Relaxed structures: amorphous Al0.6Si0.4O1.03N0.44 on 4H-SiC

The learned potential PET-MAD made the insulator by melting and quenching. DFT then relaxed each cell, the stacks only partly.

A periodic stack with two interfaces, and hydrogen caps where the channel is cut (Al28C120H24N24O56Si139), relaxed in r2SCAN:
391
Lattice="9.2284 5.328 0 -9.2284 5.328 0 0 0 44.7419" pbc="T T T"
Si 4.574 2.673 0.016
Si -3.143 5.299 0.009
Si -0.094 5.356 0.006
Si -9.192 5.314 0.088
Si -1.539 8.002 0.057
Si 1.498 8.018 0.075
C 6.149 7.078 0.548
C 0.014 1.776 0.597
C 3.042 1.787 0.593
C -4.638 4.41 0.619
C -1.59 4.38 0.572
C 7.679 4.447 0.617
C 1.473 4.473 0.643
C 4.574 4.455 0.586
C -3.094 7.107 0.604
C -7.675 4.457 0.673
C -0.035 7.113 0.683
C 3.041 7.102 0.665
Si 0.005 1.78 2.504
Si 3.066 1.776 2.497
Si -7.68 4.445 2.534
Si -4.617 4.43 2.504
Si -1.55 4.418 2.487
Si 1.526 4.449 2.518
Si 4.605 4.448 2.497
Si 7.687 4.439 2.52
Si -3.077 7.103 2.514
Si -0.004 7.103 2.54
Si 3.07 7.101 2.525
Si 6.154 7.102 2.475
C -1.538 0.888 3.142
C 1.538 0.888 3.142
C -6.152 3.552 3.142
C -3.076 3.552 3.142
C 0 3.552 3.142
C 3.076 3.552 3.142
C 6.152 3.552 3.142
C -4.614 6.216 3.142
C -1.538 6.216 3.142
C 1.538 6.216 3.142
C 4.614 6.216 3.142
C 0 8.88 3.142
Si -1.538 0.888 5.036
Si 1.538 0.888 5.036
Si -6.152 3.552 5.036
Si -3.076 3.552 5.036
Si 0 3.552 5.036
Si 3.076 3.552 5.036
Si 6.152 3.552 5.036
Si -4.614 6.216 5.036
Si -1.538 6.216 5.036
Si 1.538 6.216 5.036
Si 4.614 6.216 5.036
Si 0 8.88 5.036
C -3.076 1.776 5.666
C 0 1.776 5.666
C 3.076 1.776 5.666
C -7.69 4.44 5.666
C -4.614 4.44 5.666
C -1.538 4.44 5.666
C 1.538 4.44 5.666
C 4.614 4.44 5.666
C 7.69 4.44 5.666
C -3.076 7.104 5.666
C 0 7.104 5.666
C 3.076 7.104 5.666
Si -3.076 1.776 7.554
Si 0 1.776 7.554
Si 3.076 1.776 7.554
Si -7.69 4.44 7.554
Si -4.614 4.44 7.554
Si -1.538 4.44 7.554
Si 1.538 4.44 7.554
Si 4.614 4.44 7.554
Si 7.69 4.44 7.554
Si -3.076 7.104 7.554
Si 0 7.104 7.554
Si 3.076 7.104 7.554
C 0 0 8.178
C -4.614 2.664 8.178
C -1.538 2.664 8.178
C 1.538 2.664 8.178
C 4.614 2.664 8.178
C -6.152 5.328 8.178
C -3.076 5.328 8.178
C 0 5.328 8.178
C 3.076 5.328 8.178
C 6.152 5.328 8.178
C -1.538 7.992 8.178
C 1.538 7.992 8.178
Si 0 0 10.071
Si -4.614 2.664 10.071
Si -1.538 2.664 10.071
Si 1.538 2.664 10.071
Si 4.614 2.664 10.071
Si -6.152 5.328 10.071
Si -3.076 5.328 10.071
Si 0 5.328 10.071
Si 3.076 5.328 10.071
Si 6.152 5.328 10.071
Si -1.538 7.992 10.071
Si 1.538 7.992 10.071
C -3.076 1.776 10.702
C 0 1.776 10.702
C 3.076 1.776 10.702
C -7.69 4.44 10.702
C -4.614 4.44 10.702
C -1.538 4.44 10.702
C 1.538 4.44 10.702
C 4.614 4.44 10.702
C 7.69 4.44 10.702
C -3.076 7.104 10.702
C 0 7.104 10.702
C 3.076 7.104 10.702
H -3.076 1.776 11.772
H 0 1.776 11.772
H 3.076 1.776 11.772
H -7.69 4.44 11.772
H -4.614 4.44 11.772
H -1.538 4.44 11.772
H 1.538 4.44 11.772
H 4.614 4.44 11.772
H 7.69 4.44 11.772
H -3.076 7.104 11.772
H 0 7.104 11.772
H 3.076 7.104 11.772
H -3.076 1.776 15.632
H 0 1.776 15.632
H 3.076 1.776 15.632
H -7.69 4.44 15.632
H -4.614 4.44 15.632
H -1.538 4.44 15.632
H 1.538 4.44 15.632
H 4.614 4.44 15.632
H 7.69 4.44 15.632
H -3.076 7.104 15.632
H 0 7.104 15.632
H 3.076 7.104 15.632
C -3.076 1.776 16.702
C 0 1.776 16.702
C 3.076 1.776 16.702
C -7.69 4.44 16.702
C -4.614 4.44 16.702
C -1.538 4.44 16.702
C 1.538 4.44 16.702
C 4.614 4.44 16.702
C 7.69 4.44 16.702
C -3.076 7.104 16.702
C 0 7.104 16.702
C 3.076 7.104 16.702
Si 0 0 17.333
Si -4.614 2.664 17.333
Si -1.538 2.664 17.333
Si 1.538 2.664 17.333
Si 4.614 2.664 17.333
Si -6.152 5.328 17.333
Si -3.076 5.328 17.333
Si 0 5.328 17.333
Si 3.076 5.328 17.333
Si 6.152 5.328 17.333
Si -1.538 7.992 17.333
Si 1.538 7.992 17.333
C 0 0 19.227
C -4.614 2.664 19.227
C -1.538 2.664 19.227
C 1.538 2.664 19.227
C 4.614 2.664 19.227
C -6.152 5.328 19.227
C -3.076 5.328 19.227
C 0 5.328 19.227
C 3.076 5.328 19.227
C 6.152 5.328 19.227
C -1.538 7.992 19.227
C 1.538 7.992 19.227
Si -3.076 1.776 19.85
Si 0 1.776 19.85
Si 3.076 1.776 19.85
Si -7.69 4.44 19.85
Si -4.614 4.44 19.85
Si -1.538 4.44 19.85
Si 1.538 4.44 19.85
Si 4.614 4.44 19.85
Si 7.69 4.44 19.85
Si -3.076 7.104 19.85
Si 0 7.104 19.85
Si 3.076 7.104 19.85
C -3.076 1.776 21.738
C 0 1.776 21.738
C 3.076 1.776 21.738
C -7.69 4.44 21.738
C -4.614 4.44 21.738
C -1.538 4.44 21.738
C 1.538 4.44 21.738
C 4.614 4.44 21.738
C 7.69 4.44 21.738
C -3.076 7.104 21.738
C 0 7.104 21.738
C 3.076 7.104 21.738
Si -1.538 0.888 22.369
Si 1.538 0.888 22.369
Si -6.152 3.552 22.369
Si -3.076 3.552 22.369
Si 0 3.552 22.369
Si 3.076 3.552 22.369
Si 6.152 3.552 22.369
Si -4.614 6.216 22.369
Si -1.538 6.216 22.369
Si 1.538 6.216 22.369
Si 4.614 6.216 22.369
Si 0 8.88 22.369
C -1.538 0.888 24.262
C 1.538 0.888 24.262
C -6.152 3.552 24.262
C -3.076 3.552 24.262
C 0 3.552 24.262
C 3.076 3.552 24.262
C 6.152 3.552 24.262
C -4.614 6.216 24.262
C -1.538 6.216 24.262
C 1.538 6.216 24.262
C 4.614 6.216 24.262
C 0 8.88 24.262
Si -3.073 1.776 24.839
Si 0.007 1.776 24.928
Si 3.078 1.78 24.909
Si -7.688 4.441 24.899
Si -4.606 4.444 24.904
Si 1.535 4.433 24.911
Si 4.621 4.431 24.909
Si -1.53 4.45 24.898
Si -3.076 7.103 24.894
Si 0.009 7.103 24.893
Si 3.07 7.101 24.865
Si -1.533 9.769 24.872
C -3.066 1.784 26.683
C 3.073 7.09 26.745
C -1.514 9.778 26.718
C 3.096 1.788 26.799
C -4.579 4.44 26.832
C 1.546 4.426 26.831
C 4.644 4.426 26.833
C -7.66 4.456 26.769
C -1.501 4.467 26.8
C -3.056 7.105 26.773
C 0.042 7.109 26.776
C 0.014 1.787 26.899
Si -1.568 2.694 27.346
Si -1.498 8.018 27.348
Si 4.615 7.96 27.254
Si 3.098 5.31 27.374
Si 6.211 5.346 27.369
Si -3.029 5.353 27.447
Si 1.567 8.03 27.405
Si 1.595 2.654 27.498
Si -6.132 5.349 27.465
Si 0.031 5.363 27.488
Si -4.587 7.954 27.466
Si 0.018 10.617 27.451
O 4.61 7.606 28.942
O -1.989 2.841 28.984
O 2.985 5.356 29.041
N 6.413 5.593 29.048
N -1.436 8.083 29.044
N -6.146 5.405 29.129
O -2.835 5.511 29.108
O -4.516 7.76 29.11
O -0.027 10.431 29.052
O 1.788 2.768 29.211
N 1.663 8.012 29.162
N 0.082 5.439 29.27
Si 6.085 7.125 29.553
Al 3.01 6.968 29.935
Al -2.935 7.436 29.912
Al 0.059 7.409 29.938
Al 7.711 4.551 29.958
Al 1.572 4.461 30.053
Al -6.932 4.17 30.168
Al -1.469 4.923 30.218
Al -6.478 6.724 30.321
O 6.325 3.704 30.857
O 1.997 6.068 31.129
O 3.49 8.318 31.066
O -3.216 2.115 31.177
O -0.871 3.66 31.249
O 8.183 5.849 31.343
N -1.991 6.386 31.362
N -7.455 5.436 31.459
N -0.213 8.531 31.539
Al -1.448 2.148 31.721
O 1.987 3.718 31.669
O -5.09 6.261 31.891
Al 0.194 10.241 32.197
Al -4.474 2.979 32.336
O 4.157 4.981 32.286
Al 5.662 4.18 32.373
Si 2.559 5.098 32.378
Si -1.355 7.653 32.421
Al -3.474 6.151 32.534
O -3.148 4.284 32.772
Al -6.296 5.281 32.839
N -3.01 7.928 33.123
O 6.721 5.066 33.453
O -1.782 2.244 33.555
N -5.627 3.713 33.651
N 2.091 5.912 33.825
O 4.996 6.975 33.82
O -8.874 5.293 33.94
Si -2.129 3.832 34.008
N -0.817 7.285 34.106
O -0.732 4.505 34.21
Si 6.458 6.374 34.257
Al 3.267 7.291 34.343
Al 0.359 5.842 34.408
O -6.395 5.858 34.59
O -3.577 6.095 34.586
Si -2.547 7.433 34.682
Al -4.828 4.835 35.022
Si -7.907 5.457 35.218
O -3.157 3.712 35.28
O 6.89 6.309 35.808
Al -0.361 8.05 35.893
O 3.403 7.464 36.133
N -2.323 8.237 36.135
N 1.263 9.236 36.08
O 1.123 1.457 36.168
O 0.216 6.204 36.188
O 3.685 2.512 36.764
N -5.049 4.676 36.945
Si 2.699 8.796 36.979
Al 5.347 3.336 37.149
Al -3.167 3.82 37.06
Si 1.983 2.405 37.202
O 1.152 3.83 37.229
O -1.549 4.401 37.328
Si -0.039 5.006 37.368
Si 6.431 6.065 37.369
N 5.019 5.123 37.504
Al 4.002 6.7 37.733
O -3.517 2.22 37.761
Al -5.193 6.347 37.918
O 7.706 5.706 38.289
N 2.723 7.923 38.443
O -3.708 7.241 38.491
N 2.402 1.474 38.58
O 0.163 5.909 38.639
O -1.608 8.518 38.973
N 0.813 9.839 39.12
Si -0.85 9.931 39.337
Si -7.581 5.868 39.77
Si -2.733 7.673 39.814
Si 1.997 8.572 39.882
Al 0.081 6.193 40.288
O -6.523 4.721 40.511
O 5.692 6.264 40.735
O -1.762 6.528 40.664
O 0.608 7.866 40.682
O 0.839 1.447 40.817
N 5.752 3.479 40.847
O -3.94 3.969 40.792
O -4.673 6.614 40.901
O 3.04 7.496 40.914
O 0.868 4.879 41.041
N 8.05 4.926 41.035
O 3.048 3.538 41.122
Al 4.963 7.721 41.309
Si 6.361 4.977 41.438
Si 4.374 2.75 41.545
Al -4.945 5.066 41.705
Al -0.388 1.136 42.002
Si 1.926 4.257 42.068
Al 0.006 8.87 42.236
Al -1.809 6.259 42.457
Si 2.776 7.191 42.553
O -1.357 2.255 42.98
N 2.693 5.499 43.003
N 4.332 7.759 43.033
O 4.541 2.715 43.138
O 1.446 3.034 43.094
O 6.184 5.116 43.05
O -6.004 5.333 43.084
O -3.218 5.453 43.082
O -1.432 7.96 43.071
N 1.449 8.068 43.112
O -0.42 5.5 43.152
O 0.109 10.507 43.167
Si -1.523 2.578 44.604
Si 1.516 2.734 44.73
Si -6.144 5.323 44.686
Si 6.127 5.299 44.685
Si 2.99 5.352 44.731
Si 4.575 7.946 44.703

A periodic stack with two interfaces, and hydrogen caps where the channel is cut (Al28C120H24N24O56Si139), relaxed in r2SCAN:
391
Lattice="9.2284 5.328 0 -9.2284 5.328 0 0 0 45.2416" pbc="T T T"
Si 4.61 2.691 0.044
Si -6.162 5.281 0.05
Si 3.064 5.32 0.019
Si 1.526 7.945 0.007
Si 4.617 7.897 0.015
Si -1.554 7.991 0.026
Si 6.158 5.301 0.082
C -1.597 4.418 0.51
C 0.01 1.749 0.594
C -4.626 4.395 0.59
C 1.473 4.45 0.571
C -6.147 7.081 0.6
C -3.099 7.084 0.609
C -0.036 7.099 0.641
C 1.548 9.739 0.644
C -1.514 9.757 0.617
C 4.603 4.434 0.688
C 3.063 7.078 0.671
C 6.178 7.077 0.663
Si 0.002 1.769 2.497
Si -4.613 4.43 2.51
Si -1.549 4.438 2.477
Si 1.519 4.448 2.483
Si 4.609 4.441 2.542
Si -6.151 7.1 2.511
Si -3.08 7.097 2.516
Si -0.004 7.101 2.514
Si 3.073 7.097 2.525
Si 6.159 7.098 2.529
Si -1.527 9.767 2.513
Si 1.54 9.762 2.521
C -1.538 0.888 3.142
C 1.538 0.888 3.142
C -6.152 3.552 3.142
C -3.076 3.552 3.142
C 0 3.552 3.142
C 3.076 3.552 3.142
C 6.152 3.552 3.142
C -4.614 6.216 3.142
C -1.538 6.216 3.142
C 1.538 6.216 3.142
C 4.614 6.216 3.142
C 0 8.88 3.142
Si -1.538 0.888 5.036
Si 1.538 0.888 5.036
Si -6.152 3.552 5.036
Si -3.076 3.552 5.036
Si 0 3.552 5.036
Si 3.076 3.552 5.036
Si 6.152 3.552 5.036
Si -4.614 6.216 5.036
Si -1.538 6.216 5.036
Si 1.538 6.216 5.036
Si 4.614 6.216 5.036
Si 0 8.88 5.036
C -3.076 1.776 5.666
C 0 1.776 5.666
C 3.076 1.776 5.666
C -7.69 4.44 5.666
C -4.614 4.44 5.666
C -1.538 4.44 5.666
C 1.538 4.44 5.666
C 4.614 4.44 5.666
C 7.69 4.44 5.666
C -3.076 7.104 5.666
C 0 7.104 5.666
C 3.076 7.104 5.666
Si -3.076 1.776 7.554
Si 0 1.776 7.554
Si 3.076 1.776 7.554
Si -7.69 4.44 7.554
Si -4.614 4.44 7.554
Si -1.538 4.44 7.554
Si 1.538 4.44 7.554
Si 4.614 4.44 7.554
Si 7.69 4.44 7.554
Si -3.076 7.104 7.554
Si 0 7.104 7.554
Si 3.076 7.104 7.554
C 0 0 8.178
C -4.614 2.664 8.178
C -1.538 2.664 8.178
C 1.538 2.664 8.178
C 4.614 2.664 8.178
C -6.152 5.328 8.178
C -3.076 5.328 8.178
C 0 5.328 8.178
C 3.076 5.328 8.178
C 6.152 5.328 8.178
C -1.538 7.992 8.178
C 1.538 7.992 8.178
Si 0 0 10.071
Si -4.614 2.664 10.071
Si -1.538 2.664 10.071
Si 1.538 2.664 10.071
Si 4.614 2.664 10.071
Si -6.152 5.328 10.071
Si -3.076 5.328 10.071
Si 0 5.328 10.071
Si 3.076 5.328 10.071
Si 6.152 5.328 10.071
Si -1.538 7.992 10.071
Si 1.538 7.992 10.071
C -3.076 1.776 10.702
C 0 1.776 10.702
C 3.076 1.776 10.702
C -7.69 4.44 10.702
C -4.614 4.44 10.702
C -1.538 4.44 10.702
C 1.538 4.44 10.702
C 4.614 4.44 10.702
C 7.69 4.44 10.702
C -3.076 7.104 10.702
C 0 7.104 10.702
C 3.076 7.104 10.702
H -3.076 1.776 11.772
H 0 1.776 11.772
H 3.076 1.776 11.772
H -7.69 4.44 11.772
H -4.614 4.44 11.772
H -1.538 4.44 11.772
H 1.538 4.44 11.772
H 4.614 4.44 11.772
H 7.69 4.44 11.772
H -3.076 7.104 11.772
H 0 7.104 11.772
H 3.076 7.104 11.772
H -3.076 1.776 15.632
H 0 1.776 15.632
H 3.076 1.776 15.632
H -7.69 4.44 15.632
H -4.614 4.44 15.632
H -1.538 4.44 15.632
H 1.538 4.44 15.632
H 4.614 4.44 15.632
H 7.69 4.44 15.632
H -3.076 7.104 15.632
H 0 7.104 15.632
H 3.076 7.104 15.632
C -3.076 1.776 16.702
C 0 1.776 16.702
C 3.076 1.776 16.702
C -7.69 4.44 16.702
C -4.614 4.44 16.702
C -1.538 4.44 16.702
C 1.538 4.44 16.702
C 4.614 4.44 16.702
C 7.69 4.44 16.702
C -3.076 7.104 16.702
C 0 7.104 16.702
C 3.076 7.104 16.702
Si 0 0 17.333
Si -4.614 2.664 17.333
Si -1.538 2.664 17.333
Si 1.538 2.664 17.333
Si 4.614 2.664 17.333
Si -6.152 5.328 17.333
Si -3.076 5.328 17.333
Si 0 5.328 17.333
Si 3.076 5.328 17.333
Si 6.152 5.328 17.333
Si -1.538 7.992 17.333
Si 1.538 7.992 17.333
C 0 0 19.227
C -4.614 2.664 19.227
C -1.538 2.664 19.227
C 1.538 2.664 19.227
C 4.614 2.664 19.227
C -6.152 5.328 19.227
C -3.076 5.328 19.227
C 0 5.328 19.227
C 3.076 5.328 19.227
C 6.152 5.328 19.227
C -1.538 7.992 19.227
C 1.538 7.992 19.227
Si -3.076 1.776 19.85
Si 0 1.776 19.85
Si 3.076 1.776 19.85
Si -7.69 4.44 19.85
Si -4.614 4.44 19.85
Si -1.538 4.44 19.85
Si 1.538 4.44 19.85
Si 4.614 4.44 19.85
Si 7.69 4.44 19.85
Si -3.076 7.104 19.85
Si 0 7.104 19.85
Si 3.076 7.104 19.85
C -3.076 1.776 21.738
C 0 1.776 21.738
C 3.076 1.776 21.738
C -7.69 4.44 21.738
C -4.614 4.44 21.738
C -1.538 4.44 21.738
C 1.538 4.44 21.738
C 4.614 4.44 21.738
C 7.69 4.44 21.738
C -3.076 7.104 21.738
C 0 7.104 21.738
C 3.076 7.104 21.738
Si -1.538 0.888 22.369
Si 1.538 0.888 22.369
Si -6.152 3.552 22.369
Si -3.076 3.552 22.369
Si 0 3.552 22.369
Si 3.076 3.552 22.369
Si 6.152 3.552 22.369
Si -4.614 6.216 22.369
Si -1.538 6.216 22.369
Si 1.538 6.216 22.369
Si 4.614 6.216 22.369
Si 0 8.88 22.369
C -1.538 0.888 24.262
C 1.538 0.888 24.262
C -6.152 3.552 24.262
C -3.076 3.552 24.262
C 0 3.552 24.262
C 3.076 3.552 24.262
C 6.152 3.552 24.262
C -4.614 6.216 24.262
C -1.538 6.216 24.262
C 1.538 6.216 24.262
C 4.614 6.216 24.262
C 0 8.88 24.262
Si -0.009 1.788 24.872
Si 3.079 1.783 24.882
Si -4.61 4.441 24.876
Si -1.537 4.434 24.862
Si 1.548 4.439 24.904
Si 4.618 4.44 24.931
Si 7.681 4.439 24.869
Si -3.072 7.113 24.915
Si 0.011 7.115 24.904
Si 3.077 7.098 24.919
Si 6.149 7.104 24.937
Si 1.539 9.764 24.864
C -0.02 1.795 26.741
C -1.532 4.446 26.697
C 7.678 4.448 26.713
C -7.683 4.458 26.744
C 3.083 1.796 26.792
C 1.571 4.442 26.792
C -4.605 4.466 26.759
C -3.062 7.127 26.841
C 0.037 7.142 26.804
C 3.09 7.112 26.825
C -3.088 1.788 26.89
C 4.628 4.443 26.857
Si 9.204 5.334 27.248
Si -6.147 5.348 27.294
Si 0.002 5.344 27.335
Si 1.508 2.645 27.388
Si -3.036 5.327 27.354
Si -1.492 8.036 27.442
Si -4.63 2.711 27.451
Si -1.541 2.71 27.466
Si 4.62 2.668 27.465
Si 3.103 5.342 27.526
Si 6.178 5.309 27.497
Si 1.575 8.033 27.451
O 9.073 5.397 28.885
O -2.858 5.164 28.966
N -0.066 5.227 29.005
O -6.164 5.335 29.028
O -1.389 8.242 29.038
O -4.843 2.986 29.078
O 6.304 5.134 29.121
O 1.799 8.328 29.09
N 1.456 2.516 29.169
N -1.42 2.848 29.206
N 2.965 5.242 29.226
O -4.79 7.845 29.155
Al 1.373 4.385 29.64
Si -1.485 4.552 29.663
Al -0.178 1.622 29.797
Si -6.119 3.733 29.753
Al -6.283 6.98 29.924
Al -1.471 9.791 29.914
Al -3.94 8.222 30.805
Si 3.308 5.31 30.9
O -0.704 0.427 31.106
N -1.444 5.129 31.241
O -4.019 6.499 31.182
O -6.097 4.134 31.283
O -2.308 8.825 31.354
N 1.608 4.713 31.485
O 3.878 6.657 31.547
N 3.975 3.875 31.607
N 2.358 1.672 31.707
Si -2.861 5.665 31.962
Al 0.079 5.684 32.212
Si 2.457 3.314 32.266
Al -6.358 5.409 32.512
N 0.056 7.602 32.48
O -3.497 4.326 32.661
Si -1.527 8.147 32.672
Al -0.178 0.244 32.752
O -7.918 4.749 33.04
N -2.399 6.777 33.221
Al 4.201 6.82 33.26
Al 1.409 8.308 33.463
O -1.075 1.375 33.699
O 5.53 5.765 33.668
O 1.93 3.425 33.83
N -1.434 9.507 33.909
N -0.288 5.083 33.976
O -5.478 5.074 34.051
N 2.618 7.125 34.057
Si -4.025 4.387 34.185
Si 6.982 5.773 34.292
O -4.073 2.779 34.619
Si -1.646 5.943 34.556
Si 0.774 4.089 34.817
O -2.906 5.057 35.154
Si -0.748 8.736 35.32
O 0.856 8.972 35.26
Al 2.569 6.465 35.725
N -1.257 7.158 35.709
O 0.136 3.097 35.922
O 6.814 6.33 35.929
O 1.647 4.957 36.051
Si 5.409 7.323 36.117
N 4.202 6.295 36.541
O -3.811 7.748 36.513
O -1.506 9.337 36.674
Al 1.918 9.365 36.685
Si -2.264 7.725 37.009
O 2.145 7.697 37.117
O -3.609 3.162 37.188
O 2.336 2.291 37.317
Al 1.076 3.659 37.299
Al -5.118 7.142 37.413
O -8.391 5.158 37.507
N -5.83 5.292 37.471
Al 7.476 5.563 37.661
Si -7.247 6.133 38.1
Al 3.442 6.882 38.086
Al -4.469 4.222 38.267
O -0.922 1.485 38.537
N -2.052 7.412 38.592
O 0.47 3.975 38.896
N 6.345 4.927 38.926
O 2.885 5.508 38.956
O -4.86 7.706 39.146
O 3.821 8.266 39.228
O -3.553 5.093 39.346
Al -3.135 8.579 39.588
N 1.855 1.324 39.716
Al 0.064 1.69 39.914
Al -2.452 6.244 39.898
Si 3.235 2.145 40.354
Al 0.022 4.549 40.462
Si 2.818 5.285 40.52
Al 6.606 5.753 40.465
Si 3.43 8.365 40.849
O -1.337 5.458 41.014
N 3.007 3.667 41.068
O -0.911 0.668 41.192
O -0.356 2.968 41.181
O 1.279 5.579 41.181
N -2.723 7.621 41.246
O 2.026 9.127 41.154
N 3.462 6.715 41.37
O -2.958 1.894 41.51
O 5.495 4.806 41.492
O -4.698 3.992 41.598
O -5.375 6.529 41.568
Si -1.419 2.044 42.045
Si -4.837 5.317 42.482
Al -1.672 6.501 42.467
Al 6.096 3.521 42.607
Al 4.882 6.239 42.636
Al 1.978 6.457 42.658
Al 1.491 9.535 42.783
Al 3.031 3.541 42.892
O -3.421 5.524 43.418
N 3.13 5.276 43.541
O -0.372 5.64 43.519
O -1.418 2.461 43.577
O 1.71 2.67 43.598
O 4.607 2.875 43.602
O -6.122 5.113 43.563
O -8.948 5.206 43.572
N 1.506 7.921 43.562
O -1.784 7.979 43.61
O 6.127 5.202 43.689
O 4.72 7.675 43.681
Si -0.096 5.376 45.133
Si -1.532 2.602 45.221
Si 1.528 2.656 45.209
Si -3.159 5.323 45.186
Si 0.045 10.621 45.189
